Relaxed surfaces of SmNiB3C (I-42m)

Miller indices refer to the conventional cell with roughly a = 7.5 Å, c = 8.3 Å. A slab's termination, or an adsorbate's site, needn't be the most stable one. Unless it was free, the lattice is the bulk crystal's, which may come from another functional.

A (111) slab (60 B, 20 C, 20 Ni and 20 Sm atoms), relaxed in r2SCAN with the first 39 atoms held:
120
Lattice="10.7673 0 0 5.3836 9.8176 0 0 0 25.7209" pbc="T T F"
B 3.286 0.973 11.007
B 7.481 0.973 11.007
C 7.993 9.268 11.065
C 13.541 9.268 11.065
B 5.384 4.18 11.184
B 4.5 5.707 11.238
B 6.267 5.707 11.238
B 9.884 5.055 12.232
B 11.651 5.055 12.232
C 10.767 6.464 12.347
B 3.286 0.004 12.485
B 7.481 0.004 12.485
B 2.494 1.581 12.462
B 8.274 1.581 12.462
C 5.384 6.374 12.484
Sm 5.384 1.884 12.66
Ni 6.604 9.629 12.761
Ni 14.93 9.629 12.761
Sm 8.075 7.106 12.866
Sm 13.459 7.106 12.866
Ni 4.163 4.582 12.971
Ni 6.604 4.582 12.971
Sm 10.767 2.51 13.071
B 5.384 7.83 13.104
C 2.774 2.883 13.316
C 7.993 2.883 13.316
B 8.67 4.406 13.258
B 12.865 4.406 13.258
B 10.767 7.613 13.435
B 9.884 9.14 13.489
B 11.651 9.14 13.489
B 6.267 8.488 14.483
B 15.267 8.488 14.483
C 10.767 0.079 14.598
B 2.097 3.437 14.736
B 8.67 3.437 14.736
B 2.89 5.014 14.713
B 7.877 5.014 14.713
C 10.767 9.807 14.735
B 4.573 7.998 7.902
B 6.195 7.998 7.902
B 2.122 3.033 8.089
B 8.645 3.033 8.089
B 2.788 4.473 8.137
B 7.979 4.473 8.137
C 5.384 9.298 8.056
Sm 10.767 4.784 8.179
C 10.767 9.147 8.275
Sm 2.66 0.273 8.373
Sm 8.108 0.273 8.373
Ni 4.113 2.875 8.382
Ni 6.654 2.875 8.382
B 5.384 0.835 8.635
Sm 5.384 5.475 8.555
Ni 9.591 7.677 8.564
Ni 11.943 7.677 8.564
B 7.559 7.353 8.653
B 13.976 7.353 8.653
C 8.191 5.862 8.783
C 13.344 5.862 8.783
B 10.767 0.761 8.926
B 9.878 2.251 8.938
B 11.657 2.251 8.938
B 4.505 1.611 9.966
B 6.262 1.611 9.966
C 5.384 3.043 10.076
C 10.767 2.93 10.22
B 7.471 6.406 10.206
B 14.063 6.406 10.206
B 8.258 7.969 10.198
B 13.277 7.969 10.198
Ni 9.526 6.171 10.494
Ni 12.009 6.171 10.494
Sm 5.384 8.263 10.514
Ni 1.219 1.173 10.71
Ni 9.549 1.173 10.71
Sm 2.684 3.668 10.697
Sm 8.083 3.668 10.697
B 10.767 4.393 10.829
Sm 10.767 8.894 10.883
Sm 10.767 5.315 14.865
Sm 2.687 0.707 15.038
Sm 8.08 0.707 15.038
Ni 4.164 3.22 15.031
Ni 6.603 3.22 15.031
Sm 5.384 5.969 15.203
Ni 9.538 8.029 15.224
Ni 11.997 8.029 15.224
B 5.384 1.442 15.38
B 7.477 7.821 15.533
B 14.057 7.821 15.533
C 8.17 6.323 15.575
C 13.364 6.323 15.575
B 10.767 1.216 15.691
B 9.891 2.774 15.755
B 11.643 2.774 15.755
B 4.496 2.122 16.791
B 6.271 2.122 16.791
C 5.384 3.471 16.868
C 10.767 3.501 16.974
B 8.264 8.445 17.007
B 13.271 8.445 17.007
B 7.532 6.866 17.063
B 14.002 6.866 17.063
Ni 9.575 6.571 17.157
Ni 11.96 6.571 17.157
Sm 5.384 8.69 17.212
Sm 2.732 4.14 17.337
Sm 8.035 4.14 17.337
Ni 1.25 1.5 17.367
Ni 9.517 1.5 17.367
B 10.767 4.98 17.463
Sm 10.767 9.42 17.525
C 2.644 0.039 17.587
C 8.123 0.039 17.587
B 3.247 1.366 17.642
B 7.52 1.366 17.642
B 5.384 4.747 17.717
B 4.567 6.153 17.814
B 6.2 6.153 17.814

A (211) slab (48 B, 16 C, 16 Ni and 16 Sm atoms), relaxed in r2SCAN with the first 35 atoms held:
96
Lattice="6.7701 0 0 0.6968 11.1751 0 0 0 27.7377" pbc="T T F"
C 5.442 7.432 11.554
Sm 1.471 6.878 11.858
Sm 0.896 1.03 12.001
Ni 0.971 3.951 12.075
B 3.584 1.793 12.261
C 3.534 0.132 12.401
B 3.989 5.595 12.563
B 4.151 7.352 12.606
B 4.99 0.853 12.777
B 1.792 9.534 12.791
B 2.607 3.009 12.977
C 2.822 4.659 13.078
B 3.287 10.357 13.244
B 3.198 8.595 13.308
Ni 5.799 6.424 13.501
Sm 5.874 9.344 13.574
Sm 5.299 3.496 13.717
B 1.185 2.945 14.02
C 1.742 8.526 14.118
B 5.943 0.78 14.202
Ni 0.971 5.127 14.214
B 2.607 3.86 14.526
B 0.798 7.305 14.469
Ni 1.518 10.702 14.507
C 0.464 1.711 14.699
Sm 3.264 1.157 15.003
Sm 3.385 6.484 15.147
Ni 3.46 9.405 15.22
B 6.073 7.247 15.406
C 6.023 5.586 15.547
B 6.478 11.049 15.709
B 5.943 1.631 15.751
B 3.584 3.813 15.936
B 0.709 6.308 15.922
B 5.096 8.463 16.122
B 3.668 3.402 7.94
Ni 3.433 5.428 8.074
Ni 3.517 10.181 8.134
B 2.48 0.831 8.232
C 4.548 8.658 8.179
B 4.994 4.182 8.277
B 3.446 7.684 8.336
C 2.873 2.251 8.411
Sm 5.541 1.503 8.667
Sm 5.945 6.68 8.802
Ni 5.892 9.578 8.986
B 1.839 7.49 9.095
B 1.413 0.113 9.315
B 1.611 1.901 9.386
C 1.734 5.905 9.354
B 6.072 4.104 9.586
B 3.198 6.578 9.692
B 0.819 8.745 9.747
C 0.958 10.376 9.896
B 0.658 3.128 10.136
B 0.796 4.887 10.069
Ni 3.261 0.962 10.341
Sm 3.323 3.917 10.487
Sm 3.512 9.242 10.644
C 5.991 3.066 10.931
B 6.194 8.639 10.877
Ni 6.005 10.874 11.044
B 4.177 6.496 11.066
B 5.062 1.838 11.282
Ni 5.793 5.21 11.358
B 0.821 9.576 11.361
C 5.3 10.111 16.21
B 5.085 4.641 16.392
B 4.991 2.884 16.461
Ni 0.852 0.729 16.636
Sm 0.899 3.637 16.647
Sm 1.022 8.928 16.777
B 3.68 8.409 17.177
C 3.541 2.815 17.313
Ni 3.512 10.623 17.319
B 1.675 6.254 17.366
B 2.588 1.571 17.622
Ni 3.302 4.955 17.595
B 5.095 9.314 17.699
C 2.951 7.182 17.852
Sm 5.237 0.723 18.331
Sm 5.775 6.631 18.256
Ni 5.285 3.737 18.406
B 1.073 1.482 18.593
B 1.452 5.325 18.885
C 1.778 11.087 18.913
B 1.679 7.076 18.977
B 6.189 9.232 18.987
B 2.545 0.547 19.062
C 0.411 4.243 19.13
B 6.923 2.804 19.173
B 0.827 10.009 19.409
B 0.744 8.379 19.45
Ni 3.294 6.091 19.608
Sm 3.293 9.156 19.748
Sm 2.73 3.206 19.835
